Relaxed crystal structures

WNiP8 (P-31c), relaxed in r2SCAN:
{"group": "P-31c", "cell": {"a": 6.231, "c": 8.758}, "sites": [["W", "2c", "1/3", "2/3", 0.25], ["Ni", "2b", 0, 0, 0], ["P", "4f", "1/3", "2/3", 0.5369], ["P", "12i", 0.0451, 0.3204, 0.6532]]}

WMoNiP3 (C2/m), relaxed in r2SCAN:
{"group": "C2/m", "cell": {"a": 12.596, "b": 3.267, "c": 8.465, "beta": 105.19}, "sites": [["W", "4i", 0.1746, 0, 0.8738], ["Mo", "4i", 0.3235, 0, 0.6323], ["Ni", "2a", 0, 0, 0], ["Ni", "2d", 0, 0.5, 0.5], ["P", "4i", 0.0184, 0, 0.3101], ["P", "4i", 0.3177, 0, 0.3461], ["P", "4i", 0.3742, 0, 0.9385]]}

W2Ni3Pt4 (C2/m), relaxed in r2SCAN:
{"group": "C2/m", "cell": {"a": 8.61, "b": 3.785, "c": 7.993, "beta": 108.88}, "sites": [["W", "4i", 0.3266, 0, 0.7649], ["Ni", "2a", 0, 0, 0], ["Ni", "4i", 0.3255, 0, 0.4451], ["Pt", "4i", 0.009, 0, 0.3348], ["Pt", "4i", 0.3356, 0, 0.1104]]}

WNi6Al (P4/mmm), relaxed in r2SCAN:
{"group": "P4/mmm", "cell": {"a": 3.566, "c": 7.106}, "sites": [["W", "1a", 0, 0, 0], ["Ni", "1c", 0.5, 0.5, 0], ["Ni", "1d", 0.5, 0.5, 0.5], ["Ni", "4i", 0, 0.5, 0.2494], ["Al", "1b", 0, 0, 0.5]]}

TiWNi6 (P4/mmm), relaxed in r2SCAN:
{"group": "P4/mmm", "cell": {"a": 3.591, "c": 7.2}, "sites": [["W", "1a", 0, 0, 0], ["Ni", "1c", 0.5, 0.5, 0], ["Ni", "1d", 0.5, 0.5, 0.5], ["Ni", "4i", 0, 0.5, 0.2496], ["Ti", "1b", 0, 0, 0.5]]}
